Relaxed point defects in Zr3AlFe5 (P63/mcm)

Each is one defect in a periodic cell, named by the atoms that it adds and removes. Nearby atoms may have rearranged, and its site needn't be the most stable one. Unless it was free, the lattice is the bulk crystal's, which may come from another functional.

One Zr vacancy (Al12Fe60Zr35, net moment 92.6 μB), relaxed in r2SCAN:
107
Lattice="4.3602 -7.552 8.2728 -8.7203 0 8.2728 -4.3602 -7.552 -8.2728" pbc="T T T"
Zr -2.917 -10.055 -4.654
Zr -7.248 -7.552 -4.685
Zr -2.917 -5.049 -4.654
Fe -4.351 -7.552 -4.139
Fe -3.618 -11.277 -2.065
Fe -1.486 -10.064 -2.073
Fe -7.971 -8.793 -2.095
Fe -3.621 -8.811 -2.065
Fe -5.813 -7.552 -2.116
Fe -7.971 -6.311 -2.095
Fe -3.621 -6.293 -2.065
Fe -1.486 -5.04 -2.073
Fe -3.618 -3.827 -2.065
Zr -1.445 -12.6 -0.522
Zr -9.987 -7.552 -0.466
Zr -1.459 -7.552 -0.531
Zr -1.445 -2.504 -0.522
Zr -5.916 -9.819 -0.423
Zr -5.916 -5.285 -0.423
Al -4.379 -12.544 -0.004
Fe -13.055 -7.552 0.001
Fe -4.332 -7.552 0.008
Al -4.379 -2.56 -0.004
Zr -2.93 -10.042 0.515
Zr -2.93 -5.062 0.515
Fe -0.731 -13.838 2.068
Fe -2.869 -12.586 2.062
Fe -0.739 -11.361 2.073
Fe -5.101 -11.287 2.082
Fe -7.228 -10.106 2.074
Fe -9.511 -8.811 2.071
Fe -5.057 -8.811 2.082
Fe -0.737 -8.781 2.07
Fe -11.619 -7.552 2.073
Fe -2.872 -7.552 2.077
Fe -9.511 -6.293 2.071
Fe -5.057 -6.294 2.082
Fe -0.737 -6.323 2.07
Fe -7.228 -4.998 2.074
Fe -5.101 -3.817 2.082
Fe -0.739 -3.743 2.073
Fe -2.869 -2.518 2.062
Fe -0.731 -1.266 2.068
Zr -7.257 -7.552 3.327
Zr -7.271 -12.604 3.62
Zr -2.903 -10.058 3.616
Zr 1.476 -7.552 3.614
Zr -2.903 -5.046 3.616
Zr -7.271 -2.5 3.62
Al -4.36 -12.576 4.13
Al -8.715 -10.066 4.129
Al 0.005 -10.072 4.145
Fe -4.346 -7.552 4.13
Al -8.715 -5.038 4.129
Al 0.005 -5.032 4.145
Al -4.36 -2.528 4.13
Zr -5.812 -10.027 4.645
Zr -5.812 -5.077 4.645
Zr -1.449 -12.606 4.702
Zr -10.162 -7.552 4.656
Zr -1.459 -7.552 4.67
Zr -1.449 -2.498 4.702
Fe -7.962 -13.844 6.218
Fe -5.842 -12.586 6.209
Fe -7.97 -11.362 6.199
Fe -3.618 -11.298 6.215
Fe -1.495 -10.08 6.21
Fe -7.964 -8.78 6.185
Fe -3.625 -8.82 6.204
Fe 0.75 -8.787 6.214
Fe -5.824 -7.552 6.178
Fe 2.909 -7.552 6.21
Fe -7.964 -6.324 6.185
Fe -3.625 -6.284 6.204
Fe 0.75 -6.317 6.214
Fe -1.495 -5.024 6.21
Fe -3.618 -3.806 6.215
Fe -7.97 -3.742 6.199
Fe -5.842 -2.518 6.209
Fe -7.962 -1.26 6.218
Zr -5.807 -10.044 7.74
Zr -5.807 -5.06 7.74
Zr -1.47 -7.552 7.758
Al -4.377 -12.566 8.288
Al -8.718 -10.072 8.269
Fe -4.355 -7.552 8.268
Al -8.718 -5.032 8.269
Al -4.377 -2.538 8.288
Zr -7.263 -12.62 8.788
Zr -2.907 -10.08 8.79
Zr -7.247 -7.552 8.797
Zr 1.466 -7.552 8.786
Zr -2.907 -5.025 8.79
Zr -7.263 -2.484 8.788
Fe -5.108 -11.279 10.346
Fe -7.23 -10.06 10.342
Fe -5.086 -8.814 10.34
Fe -0.747 -8.782 10.335
Fe -2.895 -7.552 10.344
Fe -5.086 -6.29 10.34
Fe -0.747 -6.322 10.335
Fe -7.23 -5.044 10.342
Fe -5.108 -3.825 10.346
Fe -4.351 -7.552 12.418
Zr -5.799 -10.053 12.936
Zr -5.799 -5.051 12.936
Zr -1.455 -7.552 12.955

One Fe vacancy (Al12Fe59Zr36, net moment 88.3 μB), relaxed in r2SCAN:
107
Lattice="4.3602 -7.552 8.2728 -8.7203 0 8.2728 -4.3602 -7.552 -8.2728" pbc="T T T"
Zr -2.915 -10.055 -4.67
Zr -7.25 -7.552 -4.67
Zr -2.915 -5.049 -4.67
Fe -4.36 -7.552 -4.187
Fe -3.618 -11.295 -2.069
Fe -1.49 -10.067 -2.069
Fe -7.973 -8.781 -2.069
Fe -3.631 -8.815 -2.082
Fe -5.819 -7.552 -2.082
Fe -7.973 -6.323 -2.069
Fe -3.631 -6.289 -2.082
Fe -1.49 -5.037 -2.069
Fe -3.618 -3.809 -2.069
Zr -1.466 -12.565 -0.522
Zr -5.805 -10.055 -0.527
Zr -10.149 -7.552 -0.522
Zr -1.47 -7.552 -0.527
Zr -5.805 -5.049 -0.527
Zr -1.466 -2.539 -0.522
Al 0 -10.059 0
Fe -4.36 -7.552 -0.007
Al -8.711 -5.03 0
Al 0 -5.045 0
Al -4.369 -2.522 0
Zr -2.919 -10.048 0.525
Zr -7.243 -7.552 0.525
Zr -2.919 -5.056 0.525
Fe -0.727 -13.846 2.023
Fe -11.627 -7.552 2.023
Fe -0.727 -1.259 2.023
Fe -2.866 -12.595 2.064
Fe -0.74 -11.368 2.064
Fe -5.103 -11.294 2.071
Fe -7.229 -10.066 2.071
Fe -9.475 -8.779 2.064
Fe -5.09 -8.817 2.068
Fe -0.748 -8.779 2.071
Fe -2.9 -7.552 2.068
Fe -9.475 -6.325 2.064
Fe -5.09 -6.287 2.068
Fe -0.748 -6.325 2.071
Fe -7.229 -5.038 2.071
Fe -5.103 -3.81 2.071
Fe -0.74 -3.736 2.064
Fe -2.866 -2.509 2.064
Zr -7.275 -12.6 3.612
Zr -2.914 -10.056 3.611
Zr -7.252 -7.552 3.611
Zr 1.469 -7.552 3.612
Zr -2.914 -5.048 3.611
Zr -7.275 -2.504 3.612
Al -4.36 -12.589 4.136
Al -8.723 -10.071 4.136
Al 0.002 -10.071 4.136
Fe -4.36 -7.552 4.136
Al -8.723 -5.033 4.136
Al 0.002 -5.033 4.136
Al -4.36 -2.515 4.136
Zr -1.445 -12.6 4.66
Zr -5.806 -10.056 4.662
Zr -10.19 -7.552 4.66
Zr -1.469 -7.552 4.662
Zr -5.806 -5.048 4.662
Zr -1.445 -2.504 4.66
Fe -5.855 -12.595 6.209
Fe -7.981 -11.368 6.209
Fe -3.617 -11.294 6.201
Fe -1.491 -10.066 6.201
Fe -7.972 -8.779 6.201
Fe -3.63 -8.817 6.205
Fe 0.755 -8.779 6.209
Fe -5.821 -7.552 6.205
Fe -7.972 -6.325 6.201
Fe -3.63 -6.287 6.205
Fe 0.755 -6.325 6.209
Fe -1.491 -5.038 6.201
Fe -3.617 -3.81 6.201
Fe -7.981 -3.736 6.209
Fe -5.855 -2.509 6.209
Fe -7.994 -13.846 6.25
Fe 2.907 -7.552 6.25
Fe -7.994 -1.259 6.25
Zr -5.801 -10.048 7.748
Zr -1.478 -7.552 7.748
Zr -5.801 -5.056 7.748
Fe -4.36 -7.552 8.28
Al -0.009 -5.03 8.273
Al -4.351 -2.522 8.273
Zr -7.255 -12.565 8.795
Zr -2.915 -10.055 8.799
Zr -7.251 -7.552 8.799
Zr 1.429 -7.552 8.795
Zr -2.915 -5.049 8.799
Zr -7.255 -2.539 8.795
Fe -5.103 -11.295 10.341
Fe -7.231 -10.067 10.341
Fe -0.747 -8.781 10.341
Fe -0.747 -6.323 10.341
Fe -7.231 -5.037 10.341
Fe -5.103 -3.809 10.341
Fe -5.089 -8.815 10.355
Fe -2.902 -7.552 10.355
Fe -5.089 -6.289 10.355
Fe -4.36 -7.552 12.46
Zr -5.805 -10.055 12.943
Zr -1.47 -7.552 12.943
Zr -5.805 -5.049 12.943

One Al vacancy (Al11Fe60Zr36, net moment 91.1 μB), relaxed in r2SCAN:
107
Lattice="4.3602 -7.552 8.2728 -8.7203 0 8.2728 -4.3602 -7.552 -8.2728" pbc="T T T"
Zr -7.251 -7.552 -4.662
Zr -2.915 -5.055 -4.677
Zr -2.915 -10.056 -4.65
Fe -4.358 -7.551 -4.136
Fe -3.613 -11.295 -2.063
Fe -7.972 -8.781 -2.063
Fe -3.628 -8.816 -2.063
Fe -5.821 -7.551 -2.069
Fe -7.972 -6.323 -2.069
Fe -3.63 -6.287 -2.07
Fe -1.491 -5.041 -2.07
Fe -3.619 -3.809 -2.085
Fe -1.477 -10.065 -2.002
Zr -1.444 -12.607 -0.51
Zr -5.808 -10.055 -0.521
Zr -10.189 -7.554 -0.521
Zr -1.476 -7.551 -0.51
Zr -5.805 -5.049 -0.532
Zr -1.445 -2.503 -0.532
Al -8.72 -10.069 0.013
Fe -4.362 -7.551 0
Al -8.72 -5.035 0
Al 0 -5.034 0
Fe 0 -0.002 0
Zr -2.919 -10.051 0.51
Zr -7.25 -7.552 0.532
Zr -2.916 -5.047 0.521
Fe -0.735 -11.35 2.002
Fe -0.742 -8.793 2.002
Fe -0.728 -13.838 2.063
Fe -2.868 -12.586 2.063
Fe -5.1 -11.293 2.07
Fe -7.231 -10.066 2.085
Fe -9.468 -8.781 2.085
Fe -5.091 -8.817 2.07
Fe -11.62 -7.552 2.07
Fe -2.899 -7.555 2.063
Fe -9.471 -6.323 2.07
Fe -5.091 -6.287 2.069
Fe -0.745 -6.328 2.063
Fe -7.23 -5.039 2.069
Fe -5.102 -3.809 2.063
Fe -0.741 -3.742 2.069
Fe -2.871 -2.514 2.063
Fe -0.73 -1.266 2.069
Zr -7.274 -12.6 3.623
Zr -2.92 -10.053 3.595
Zr -7.252 -7.552 3.623
Zr 1.475 -7.549 3.595
Zr -2.915 -5.049 3.61
Zr -7.275 -2.503 3.61
Al -4.36 -12.584 4.136
Al 0 -10.069 4.102
Fe -4.36 -7.555 4.136
Al -8.722 -5.036 4.136
Al 0.002 -5.036 4.136
Al -4.36 -2.517 4.136
Al -8.72 -10.069 4.171
Zr -1.446 -12.6 4.65
Zr -1.469 -7.552 4.65
Zr -5.8 -10.053 4.677
Zr -10.195 -7.549 4.677
Zr -5.805 -5.049 4.662
Zr -1.445 -2.503 4.662
Fe -7.992 -13.838 6.209
Fe -5.853 -12.586 6.21
Fe -3.62 -11.293 6.203
Fe -1.49 -10.066 6.188
Fe -3.63 -8.817 6.203
Fe 0.748 -8.781 6.188
Fe -5.821 -7.555 6.209
Fe 2.899 -7.552 6.203
Fe -7.975 -6.328 6.21
Fe -3.629 -6.287 6.204
Fe 0.75 -6.323 6.203
Fe -1.49 -5.039 6.204
Fe -3.619 -3.809 6.21
Fe -7.979 -3.742 6.204
Fe -5.85 -2.514 6.21
Fe -7.99 -1.266 6.204
Fe -7.986 -11.35 6.271
Fe -7.978 -8.793 6.271
Zr -1.47 -7.552 7.741
Zr -5.801 -10.051 7.763
Zr -5.804 -5.047 7.752
Al 0 -10.069 8.26
Fe -4.358 -7.551 8.273
Al 0 -5.035 8.273
Zr -7.277 -12.607 8.782
Zr -2.913 -10.055 8.794
Zr -7.245 -7.551 8.782
Zr 1.469 -7.554 8.794
Zr -2.915 -5.049 8.804
Zr -7.276 -2.503 8.804
Fe -5.108 -11.295 10.335
Fe -7.244 -10.065 10.275
Fe -5.093 -8.816 10.336
Fe -0.748 -8.781 10.336
Fe -2.899 -7.551 10.342
Fe -5.091 -6.287 10.343
Fe -0.749 -6.323 10.342
Fe -7.23 -5.041 10.342
Fe -5.102 -3.809 10.357
Fe -4.363 -7.551 12.409
Zr -5.805 -10.056 12.923
Zr -1.47 -7.552 12.935
Zr -5.806 -5.055 12.95
